Relaxed structures from a DFT study of the asymmetric 50.1° grain boundary (2 -3 0)/(-2 8 -7) (Σ39) in fcc Cu

They can include metastable forms and reference structures, such as a clean host or a free molecule. Learned potentials proposed many of the starting structures, and made any amorphous part.

A form of the boundary (Cu179), relaxed in r2SCAN:
179
Lattice="6.6894 0 -0.0075 2.8669 10.3368 -0.0021 0.7006 3.1584 30.0449" pbc="T T T"
Cu 5.495 0.333 0.233
Cu 6.46 3.79 0.237
Cu 7.398 7.209 0.265
Cu 3.101 1.004 0.731
Cu 4.999 7.874 0.748
Cu 4.062 4.447 0.758
Cu 0.717 1.669 1.241
Cu 2.611 8.53 1.239
Cu 1.663 5.113 1.261
Cu 5.012 2.337 1.71
Cu 5.956 5.759 1.724
Cu 6.91 9.211 1.732
Cu 2.611 3.003 2.211
Cu 4.515 9.878 2.232
Cu 3.569 6.414 2.275
Cu 6.928 3.639 2.744
Cu 8.822 10.535 2.681
Cu 7.869 7.109 2.782
Cu 3.539 0.884 3.189
Cu 5.456 7.767 3.202
Cu 4.527 4.307 3.287
Cu 3.049 8.402 3.712
Cu 1.135 1.523 3.762
Cu 2.145 5 3.784
Cu 5.425 2.167 4.14
Cu 6.477 5.629 4.127
Cu 7.38 9.146 4.199
Cu 2.963 2.886 4.632
Cu 4.988 9.799 4.701
Cu 4.126 6.269 4.8
Cu 9.157 10.469 5.16
Cu 7.267 3.474 5.276
Cu 6.14 7.641 5.55
Cu 8.423 6.638 5.626
Cu 3.828 0.897 5.727
Cu 3.618 8.397 6.033
Cu 4.808 3.234 6.174
Cu 6.058 5.322 6.422
Cu 1.253 1.094 6.546
Cu 8.069 8.937 6.67
Cu 2.395 3.184 6.964
Cu 3.594 5.266 7
Cu 5.874 9.46 7.197
Cu 5.408 1.054 7.507
Cu 4.937 7.193 7.526
Cu 6.693 3.18 7.725
Cu 7.985 5.281 7.871
Cu 2.576 7.332 8.08
Cu 3.794 9.483 8.249
Cu 2.859 1.218 8.396
Cu 4.273 3.252 8.572
Cu 5.617 5.284 8.819
Cu 6.943 7.445 8.816
Cu 8.253 9.503 9.096
Cu 0.418 1.273 9.252
Cu 1.847 3.332 9.405
Cu 3.221 5.396 9.533
Cu 4.554 7.49 9.828
Cu 5.924 9.555 9.834
Cu 4.685 1.3 10.061
Cu 6.135 3.353 10.248
Cu 7.525 5.461 10.373
Cu 2.183 7.538 10.549
Cu 3.59 9.617 10.745
Cu 2.28 1.348 10.891
Cu 3.727 3.422 11.047
Cu 5.123 5.494 11.24
Cu 6.515 7.585 11.36
Cu 7.911 9.661 11.558
Cu 6.56 1.392 11.737
Cu 1.325 3.473 11.878
Cu 2.735 5.554 12.026
Cu 4.124 7.63 12.243
Cu 5.55 9.701 12.364
Cu 4.164 1.443 12.551
Cu 5.612 3.518 12.715
Cu 7.037 5.597 12.859
Cu 8.435 7.677 13.036
Cu 3.171 9.75 13.219
Cu 1.773 1.489 13.372
Cu 3.218 3.569 13.529
Cu 4.64 5.642 13.707
Cu 6.057 7.719 13.855
Cu 7.479 9.794 14.039
Cu 6.068 1.538 14.203
Cu 7.517 3.612 14.357
Cu 2.255 5.691 14.518
Cu 3.665 7.763 14.707
Cu 5.098 9.838 14.852
Cu 3.678 1.581 15.023
Cu 5.126 3.66 15.193
Cu 6.558 5.736 15.338
Cu 7.969 7.807 15.527
Cu 2.706 9.886 15.689
Cu 4.155 11.961 15.842
Cu 2.744 3.704 16.006
Cu 4.166 5.78 16.19
Cu 5.583 7.857 16.338
Cu 7.005 9.93 16.517
Cu 8.45 12.01 16.673
Cu 7.053 3.749 16.826
Cu 1.788 5.822 17.009
Cu 3.187 7.901 17.186
Cu 4.611 9.981 17.33
Cu 6.06 12.056 17.494
Cu 4.673 3.797 17.681
Cu 6.099 5.869 17.802
Cu 7.488 7.945 18.019
Cu 8.898 10.026 18.167
Cu 3.664 12.107 18.308
Cu 2.312 3.838 18.487
Cu 3.708 5.914 18.685
Cu 5.1 8.004 18.806
Cu 6.496 10.077 18.999
Cu 7.943 12.15 19.154
Cu 6.633 3.882 19.3
Cu 8.04 5.96 19.496
Cu 2.699 8.037 19.672
Cu 4.088 10.145 19.797
Cu 5.539 12.199 19.985
Cu 4.299 3.943 20.211
Cu 5.669 6.009 20.217
Cu 7.002 8.103 20.512
Cu 8.377 10.166 20.64
Cu 9.805 12.226 20.793
Cu 1.97 3.995 20.949
Cu 3.28 6.054 21.229
Cu 4.606 8.215 21.227
Cu 5.951 10.247 21.473
Cu 7.364 12.281 21.65
Cu 6.429 4.015 21.796
Cu 7.647 6.167 21.966
Cu 2.239 8.217 22.175
Cu 3.53 10.319 22.32
Cu 5.287 6.306 22.519
Cu 4.816 12.444 22.538
Cu 4.349 4.039 22.848
Cu 6.629 8.233 23.045
Cu 7.828 10.314 23.082
Cu 2.154 4.561 23.375
Cu 8.97 12.405 23.499
Cu 4.165 8.176 23.623
Cu 5.415 10.264 23.872
Cu 6.605 5.102 24.012
Cu 6.395 12.602 24.318
Cu 1.801 6.861 24.419
Cu 4.083 5.857 24.495
Cu 2.956 10.025 24.769
Cu 1.066 3.03 24.885
Cu 6.097 7.23 25.245
Cu 5.236 3.699 25.344
Cu 7.26 10.612 25.413
Cu 2.843 4.352 25.846
Cu 3.746 7.87 25.918
Cu 4.798 11.331 25.905
Cu 7.174 5.097 26.333
Cu 8.078 8.499 26.261
Cu 9.088 11.976 26.283
Cu 4.767 5.731 26.843
Cu 5.696 9.191 26.759
Cu 6.684 12.615 26.856
Cu 2.354 6.39 27.263
Cu 3.296 9.86 27.301
Cu 1.402 2.964 27.364
Cu 5.708 3.62 27.813
Cu 6.655 7.085 27.77
Cu 7.612 10.496 27.834
Cu 3.313 4.288 28.313
Cu 4.268 7.739 28.321
Cu 5.211 11.161 28.335
Cu 7.612 4.968 28.806
Cu 8.56 8.386 28.784
Cu 9.507 11.829 28.804
Cu 5.224 5.624 29.298
Cu 6.161 9.051 29.288
Cu 7.123 12.495 29.314
Cu 2.825 6.29 29.781
Cu 3.763 9.709 29.808
Cu 4.728 13.166 29.812
